Monoclinic Tl2HSeBr from first principles

This crystal was derived from Tl2HSBr (P21/m; itself a constructed crystal) by replacing S by Se.

Method
We optimised the atoms and lattice with plane-wave r2SCAN in our DFT code, keeping the symmetry. We then ran G0W0@HSE06 (VASP) on the result. For comparison we relaxed it with PBEsol (our DFT code).

Computing times, on virtual CPUs of a shared Intel Xeon server
Method | k-points | One run
r2SCAN (our DFT code) | 5×6×3 | 3.4 min on 1 CPU
PBEsol (our DFT code) | 5×6×3 | 81 s on 1 CPU
GLLB-SC (GPAW) | 5×6×3 | not given
TASK (GPAW) | 5×6×3 | not given
DSH (VASP) | 3×3×2 | not given
HSE06 (VASP) | 3×3×2 | not given
G0W0@HSE06 (VASP) | 2×3×1 | not given
evGW0@PBEsol (VASP) | 2×3×1 | not given
One run is the wall time to compute the 10-atom cell from scratch, at fixed geometry with those k-points, plus any analysis of its bands, orbitals and charges, which differs between methods. One run of DSH (VASP) leaves out the run for its permittivity.

The G0W0@HSE06 k-mesh misses a band edge, which was reached by a step of 0.19 eV along the r2SCAN bands. Spin-orbit coupling is left out of the properties listed below, though the crystal holds Tl. The formation energy's elemental references include the Br2 molecule.

Structure
The crystal is monoclinic (P21/m). Its primitive cell in fractional coordinates:
a, b, c = 6.595, 4.834, 9.407 Å; α, β, γ = 90°, 108.87°, 90°
H 0.5565 0.75 0.777
H 0.4435 0.25 0.223
Se 0.7875 0.75 0.7979
Se 0.2125 0.25 0.2021
Br 0.7602 0.75 0.2977
Br 0.2398 0.25 0.7023
Tl 0.2583 0.75 0.4451
Tl 0.7417 0.25 0.5549
Tl 0.2878 0.75 0.0052
Tl 0.7122 0.25 0.9948

Properties
Property | Method and value
Band gap (eV) | r2SCAN gives 1.98, G0W0@HSE06 gives 2.83, PBEsol gives 1.37
Formation energy (eV/atom) | r2SCAN gives −0.561, PBEsol gives −0.441
Volume per atom (Å³) | r2SCAN gives 28.38, PBEsol gives 26.29
Harmonic-mean hole mass (m_e) | r2SCAN gives 0.87, PBEsol gives 0.53

In r2SCAN the valence edge is mainly Se p and Tl s. The self-consistent evGW0@PBEsol in the program VASP gives a band gap of 2.61 eV. The machine-learned potential MACE-MPA-0 disagrees on the volume per atom, giving 30.99 Å³.

Stability
At 0 K, r2SCAN finds a vibration that is very soft or unstable.